Relaxed point defects in Y2MoO6 (C2/c)

Each is one defect in a periodic cell, named by the atoms that it adds and removes. Nearby atoms may have rearranged, and its site needn't be the most stable one. Unless it was free, the lattice is the bulk crystal's, which may come from another functional.

Nb in place of one Y atom (Mo8NbO48Y15), loosely relaxed in r2SCAN:
72
Lattice="6.4942 5.5163 5.0859 -6.4942 5.5163 -5.0859 -3.3938 0 10.1535" pbc="T T T"
Y -4.327 4.196 -3.21
O -5.837 5.34 -2.022
O -3.372 6.259 -1.618
O -3.322 3.284 -1.276
Nb -5.225 6.798 -0.779
O -1.494 8.014 -0.666
O -1.058 2.584 -0.474
O -1.331 5.158 0.057
Mo -2.602 3.926 0.29
O -6.546 5.978 0.373
O -4.061 4.834 0.728
O -4.163 7.574 1.097
Y -0.448 1.223 1.187
Y -0.414 6.966 1.268
O -2.249 3.038 1.847
Y -6.016 4.252 1.95
O -1.917 8.432 2.068
Mo 1.878 3.905 2.194
O 0.463 5.017 2.466
O -2.163 5.878 2.593
Mo -3.517 7.057 2.772
O -7.678 5.332 2.859
O 0.174 2.391 3.135
O -4.973 6.072 3.199
O 0.623 7.978 3.193
Y -1.279 9.778 3.735
O -5.026 3.276 3.829
Y -1.273 4.062 3.82
O 2.343 3.239 3.865
O 2.379 6.115 4.35
O -3.187 7.944 4.347
Y -6.932 6.801 4.453
O -2.732 2.601 4.633
O 5.123 5.326 4.657
Mo 0.955 7.104 4.757
O -0.366 5.931 5.003
O -3.01 5.156 5.136
Mo -4.332 3.958 5.376
O -8.542 5.69 5.462
O -0.645 8.53 5.509
Y 3.542 4.182 5.649
O -0.222 3.195 5.783
O -5.8 4.977 5.771
Y -2.114 1.246 6.346
Y -2.127 7.042 6.297
O 1.646 7.752 6.315
O -6.09 7.849 6.501
O -4.025 3.09 6.933
O 1.592 4.906 6.937
O 4.344 5.689 7.217
O -3.667 8.402 7.158
Mo 0.079 4.012 7.34
O -1.224 5.225 7.571
O -3.971 5.847 7.684
Mo -5.197 7.113 7.936
O -1.5 2.626 8.051
Y 2.741 6.792 8.22
O -1.06 7.952 8.262
O 0.8 3.241 8.848
Y -2.978 4.048 8.882
Y -2.981 9.829 8.862
O 0.729 6.074 9.438
O 3.532 5.307 9.777
Mo -0.746 7.072 9.81
O -2.046 5.868 10.107
O -2.338 8.428 10.578
Y 1.856 4.249 10.726
O -2.023 3.051 10.823
O -0.018 7.779 11.331
O -0.107 4.97 12.02
O 2.607 5.728 12.268
Y 0.992 6.8 13.253

Nb in place of one Y atom (Mo8NbO48Y15, charge +1, atomic moments summing to 0.9 μB), loosely relaxed in r2SCAN:
72
Lattice="6.4942 5.5163 5.0859 -6.4942 5.5163 -5.0859 -3.3938 0 10.1535" pbc="T T T"
Y -4.422 4.245 -3.108
O -5.982 5.366 -2.13
O -3.259 6.088 -1.841
O -3.322 3.326 -1.205
Y -5.241 6.849 -0.617
O -1.5 7.876 -0.626
O -1.041 2.666 -0.411
O -1.311 5.295 0.178
Mo -2.605 4.022 0.327
O -6.812 5.711 0.386
O -4.071 4.981 0.723
Y -0.428 1.199 1.27
Nb -0.445 7.04 1.262
O -4.092 7.78 1.329
O -2.379 3.099 1.856
Y -6.085 4.229 1.918
O -1.674 8.369 2.002
Mo 1.755 4.041 2.205
O 0.465 5.324 2.35
O -2.143 5.871 2.626
Mo -3.511 6.994 2.845
O 0.192 2.68 2.944
O -7.677 5.306 2.933
O -4.955 6.041 3.242
O 0.631 7.918 3.208
O 2.482 3.34 3.733
Y -1.293 4.033 3.823
Y -1.249 9.84 3.825
O -5.04 3.23 3.86
O -3.162 7.96 4.314
O 2.399 6.093 4.371
Y -6.955 6.793 4.467
O -2.727 2.602 4.651
O 5.126 5.354 4.668
Mo 0.932 7.048 4.771
O -0.353 5.838 5.019
O -3.06 5.176 5.139
Mo -4.356 3.955 5.378
O -8.535 5.683 5.474
O -0.671 8.419 5.523
Y 3.564 4.241 5.652
O -0.149 3.066 5.768
O -5.81 4.921 5.767
Y -2.12 1.178 6.347
Y -2.126 6.997 6.349
O 1.614 7.744 6.305
O -5.859 7.741 6.392
O -4.101 3.056 6.92
O 1.565 4.923 6.92
O 4.293 5.675 7.219
O -3.588 8.411 7.201
Mo 0.111 3.958 7.314
O -1.181 5.183 7.561
O -3.905 5.828 7.675
Mo -5.18 7.044 7.928
O -1.513 2.606 8.037
Y 2.719 6.788 8.224
O -1.093 7.967 8.404
O 0.8 3.233 8.83
Y -2.954 4.027 8.87
Y -2.985 9.846 8.875
O 0.726 6.033 9.442
O 3.442 5.303 9.765
Mo -0.721 6.976 9.844
O -2.102 5.873 10.058
O -2.619 8.386 10.731
O -1.863 3.117 10.832
Y 1.849 4.221 10.778
O -0.171 7.781 11.352
O -0.164 4.998 11.956
O 2.578 5.704 12.309
Y 0.997 6.834 13.304

Nb in place of one Y atom (Mo20NbO120Y39, charge +2), relaxed in r2SCAN:
180
Lattice="9.888 -5.5163 -5.0676 -4.7972 -5.5163 -10.1627 3.3938 11.0327 -10.1535" pbc="T T T"
O 6.406 0.345 -23.317
O 8.925 -0.211 -22.562
Y 4.671 1.34 -22.237
Y 7.202 -1.249 -21.541
O 3.441 3.264 -21.521
Y 9.72 1.265 -20.961
O 5.415 -0.2 -20.787
O 5.737 2.613 -20.716
O 8.161 0.184 -19.953
Mo 4.134 3.989 -19.997
O 7.827 -2.599 -19.859
Y 3.838 -1.29 -19.707
O 8.329 3.095 -19.712
O 2.65 4.955 -19.635
Y 6.371 1.173 -19.06
O 1.92 2.248 -19.087
Y 6.364 -4.025 -19.011
O 10.8 2.232 -19.03
O 1.842 -0.565 -18.475
O 4.406 3.114 -18.451
Y 8.911 -1.289 -18.369
Y 0.737 4.189 -18.355
O 4.903 -2.597 -18.192
O 4.583 0.207 -18.202
Mo 8.571 3.946 -18.117
O 4.61 -5.165 -17.657
Mo 3.308 -3.96 -17.451
O 7.316 -0.198 -17.391
O 7 2.606 -17.396
Y 2.995 1.273 -17.164
O 7.462 -3.08 -17.074
O 10.05 0.577 -17.09
O -0.748 2.459 -17.082
O 1.819 6.089 -17.12
O 1.083 -2.237 -16.55
O 9.271 3.264 -16.568
Y 5.54 -7.014 -16.469
Y 5.528 -1.19 -16.501
O 1.773 3.26 -16.475
Y 5.527 4.017 -16.511
O 3.584 -3.092 -15.892
O 0.988 0.578 -15.932
Y 8.052 1.277 -15.854
O 4.059 2.612 -15.659
O 3.734 -0.201 -15.641
Mo 7.74 -3.949 -15.518
Mo -0.458 1.55 -15.536
O 11.99 5.31 -15.51
O 4.21 -8.623 -15.373
O 6.448 -5.163 -15.259
O -1.761 0.356 -15.292
O 6.445 5.864 -15.319
O 3.755 5.182 -15.186
O 3.78 -5.927 -15.115
Mo 2.469 3.969 -14.938
Mo 2.387 -6.996 -14.836
O 6.14 -2.591 -14.795
O 6.469 0.212 -14.835
Y 10.287 4.192 -14.654
O 6.758 -7.86 -14.623
O 0.942 -6.013 -14.555
O -1.578 -2.407 -14.553
Y 2.15 -1.275 -14.616
O 6.633 3.114 -14.568
O 1 4.946 -14.592
O 9.206 -0.556 -14.536
Nb 4.666 -9.989 -13.961
Y 4.675 -4.003 -13.951
O 8.432 -3.245 -13.99
Y 4.677 1.191 -13.962
O 0.235 2.25 -14.012
Y 4.667 7.012 -13.983
O 0.911 -3.237 -13.9
O 9.113 2.246 -13.928
O 0.142 -0.551 -13.376
O 2.731 3.112 -13.378
O 8.384 4.952 -13.376
O 2.579 -7.861 -13.284
Y 7.21 -1.272 -13.295
O 3.195 8.436 -13.154
Mo 6.949 -6.996 -13.073
O 3.207 -2.594 -13.1
O 2.885 0.216 -13.092
O 11.386 2.972 -13.136
Mo -1.301 -1.536 -13.001
Mo 6.899 3.98 -13.008
O 5.557 -5.928 -12.784
O 5.611 5.19 -12.769
O -2.614 -0.352 -12.736
O 2.89 -5.161 -12.636
O 11.11 0.387 -12.604
O 2.906 5.872 -12.642
O 5.12 -8.627 -12.542
Mo 1.607 -3.939 -12.375
Mo 9.792 1.564 -12.376
Mo 1.606 7.071 -12.417
O -2.905 -2.914 -12.274
O 5.625 -0.188 -12.285
O 5.305 2.626 -12.282
Y 1.3 1.294 -12.073
O 0.151 -4.922 -11.994
O 5.767 -3.094 -12.002
O 8.356 0.584 -11.983
O 5.728 7.97 -12.018
O 7.409 -7.783 -11.517
O -0.605 -2.247 -11.471
O 7.596 3.271 -11.483
Y 3.813 9.786 -11.46
Y 3.796 -7.016 -11.445
Y 3.839 -1.177 -11.417
O 0.077 3.28 -11.376
Y 3.828 4.029 -11.422
O 8.259 -2.239 -11.325
O 7.484 6.11 -10.861
O 1.891 7.976 -10.868
O 7.478 -4.946 -10.835
Y -1.825 -4.17 -10.77
O 1.892 -3.075 -10.814
O -0.698 0.583 -10.829
Y 6.353 1.299 -10.756
O 10.1 2.447 -10.828
O 2.364 2.618 -10.571
O 2.052 -0.188 -10.547
Mo 6.037 7.081 -10.469
Mo 6.032 -3.956 -10.438
O 4.733 -5.164 -10.24
O 4.727 5.899 -10.23
O 2.047 -5.857 -10.097
O 2.061 5.19 -10.086
O 10.238 -0.352 -10.041
Mo 8.955 -1.564 -9.786
Mo 0.772 3.979 -9.843
O -3.568 -5.168 -9.693
O 4.458 -2.593 -9.714
O 4.784 0.205 -9.732
O 4.443 8.485 -9.715
Y 0.484 -1.268 -9.54
O 4.911 3.105 -9.473
O 7.512 -0.575 -9.415
Y 2.986 -4.006 -8.884
O 6.73 -3.288 -8.883
Y 2.992 1.206 -8.878
Y 2.97 7.037 -8.886
O -0.768 -3.235 -8.831
O 7.415 2.246 -8.828
O 6.637 -6.098 -8.294
O -1.492 -0.497 -8.27
O 1.034 3.116 -8.276
O 9.209 -2.437 -8.195
Y 5.519 -1.267 -8.203
O 9.351 -5.342 -7.972
O 1.524 -2.605 -8.013
O 1.199 0.222 -8.001
Mo 5.183 3.981 -7.916
O 3.907 -5.865 -7.706
O 3.889 5.192 -7.681
O 1.208 -5.175 -7.559
Mo -0.09 -3.974 -7.318
O 3.929 -0.19 -7.186
O 3.58 2.624 -7.184
Y 7.808 -4.236 -6.961
Y -0.386 1.321 -6.992
O 4.134 -3.075 -6.923
O 6.661 0.573 -6.887
Y 2.124 -1.16 -6.337
Y 2.119 4.037 -6.334
O 6.719 -2.26 -6.23
O 0.116 -3.078 -5.774
O 5.83 -4.936 -5.738
Y 4.632 1.323 -5.67
O 0.32 -0.193 -5.462
O 0.656 2.611 -5.45
Mo 4.35 -3.966 -5.378
O 2.732 -2.604 -4.665
O 3.044 0.219 -4.638
Y -1.282 -1.277 -4.493
O 5.02 -3.237 -3.854
Y 1.255 1.192 -3.781
Y 3.769 -1.272 -3.126
O 2.206 -0.197 -2.053

Nb in place of one Y atom (Mo8NbO48Y15, charge +2), loosely relaxed in HSE06:
72
Lattice="6.4942 5.5163 5.0859 -6.4942 5.5163 -5.0859 -3.3938 0 10.1535" pbc="T T T"
Y -4.359 4.181 -3.115
O -6.06 5.311 -2.261
O -3.257 6.096 -1.878
O -3.14 3.25 -1.183
Y -5.303 6.791 -0.665
O -1.573 7.964 -0.726
O -0.866 2.404 -0.133
O -1.332 5.113 0.113
Mo -2.695 4.029 0.372
O -6.84 5.687 0.377
O -4.145 4.99 0.603
Nb -0.426 1.026 1.268
Y -0.425 7.05 1.267
O -4.151 7.747 1.263
O -2.532 3.198 1.927
Y -6.114 4.218 1.946
O -1.888 8.486 2.082
Mo 1.846 4.03 2.162
O 0.481 5.113 2.422
O -2.201 5.903 2.6
O 0.012 2.401 2.669
Mo -3.5 7.083 2.82
O -7.667 5.323 2.997
O -4.925 6.115 3.204
O 0.72 7.964 3.262
O 2.288 3.25 3.717
Y -1.312 4.002 3.779
Y -1.287 9.789 3.847
O -5.029 3.255 3.901
O 2.406 6.096 4.412
Y -6.933 6.861 4.442
O -3.194 7.958 4.354
O -2.747 2.603 4.689
O 5.21 5.312 4.795
Mo 0.947 7.046 4.786
O -0.348 5.86 4.963
O -3.075 5.142 5.166
Mo -4.351 3.954 5.426
O -8.665 5.856 5.546
O -0.668 8.416 5.518
O -0.154 3.098 5.695
Y 3.51 4.18 5.65
O -5.815 4.912 5.769
Y -2.122 1.176 6.343
Y -2.122 6.997 6.345
O 1.6 7.749 6.31
O -5.846 7.752 6.38
O 1.571 4.911 6.919
O -4.091 3.099 6.995
O 4.419 5.855 7.141
O -3.577 8.416 7.171
Mo 0.107 3.954 7.263
O -1.17 5.142 7.523
O -3.896 5.861 7.726
Mo -5.192 7.047 7.902
O -1.498 2.602 8
Y 2.69 6.862 8.248
O -1.049 7.958 8.334
O 0.785 3.254 8.787
Y -2.957 9.788 8.841
Y -2.933 4.004 8.91
O 0.682 6.116 9.484
O 3.423 5.322 9.692
Mo -0.744 7.083 9.868
O -2.042 5.903 10.089
O -2.356 8.486 10.606
Y 1.87 4.219 10.743
O -1.715 3.198 10.762
O -0.094 7.747 11.425
O -0.099 4.991 12.084
O 2.597 5.687 12.312
Y 1.058 6.792 13.353

Nb in place of one Y atom (Mo8NbO48Y15, charge +1, atomic moments summing to 0.9 μB), loosely relaxed in HSE06:
72
Lattice="6.4942 5.5163 5.0859 -6.4942 5.5163 -5.0859 -3.3938 0 10.1535" pbc="T T T"
Y -4.362 4.183 -3.121
O -6.056 5.297 -2.258
O -3.262 6.085 -1.879
O -3.142 3.228 -1.196
Y -5.286 6.81 -0.685
O -1.568 7.936 -0.713
O -0.876 2.382 -0.136
O -1.342 5.098 0.093
Mo -2.701 4.013 0.356
O -6.835 5.701 0.372
O -4.149 4.979 0.591
Nb -0.434 1.022 1.257
Y -0.397 6.994 1.317
O -4.17 7.742 1.285
O -2.53 3.191 1.911
Y -6.115 4.236 1.947
O -1.89 8.463 2.095
Mo 1.864 3.974 2.155
O 0.406 5.084 2.431
O -2.227 5.887 2.595
O 0.009 2.374 2.661
Mo -3.507 7.082 2.833
O -7.661 5.331 3.003
O -4.934 6.115 3.216
O 0.722 7.972 3.276
Y -1.261 4.026 3.74
O 2.297 3.282 3.806
Y -1.297 9.795 3.843
O -5.024 3.263 3.885
O 2.401 6.103 4.431
O -3.196 7.948 4.37
Y -6.958 6.896 4.453
O -2.741 2.61 4.673
O 5.203 5.285 4.788
Mo 0.946 7.045 4.793
O -0.365 5.878 4.982
O -3.066 5.152 5.169
Mo -4.339 3.957 5.415
O -8.665 5.848 5.545
O -0.682 8.436 5.526
Y 3.504 4.15 5.635
O -0.149 3.114 5.682
O -5.807 4.91 5.766
Y -2.117 1.187 6.328
Y -2.129 7.006 6.348
O 1.588 7.756 6.318
O -5.857 7.745 6.39
O 1.571 4.916 6.915
O -4.084 3.096 6.975
O 4.417 5.852 7.141
O -3.591 8.419 7.186
Mo 0.107 3.957 7.257
O -1.165 5.15 7.526
O -3.894 5.861 7.726
Mo -5.191 7.041 7.912
O -1.484 2.608 7.965
Y 2.694 6.863 8.249
O -1.058 7.969 8.336
O 0.791 3.26 8.782
Y -2.922 3.989 8.924
Y -2.947 9.79 8.852
O 0.679 6.128 9.467
O 3.409 5.325 9.695
Mo -0.748 7.087 9.868
O -2.053 5.92 10.081
O -2.364 8.481 10.622
O -1.696 3.224 10.659
Y 1.824 4.241 10.783
O -0.087 7.765 11.411
O 0.006 4.982 12.094
O 2.636 5.699 12.325
Y 1.022 6.73 13.314
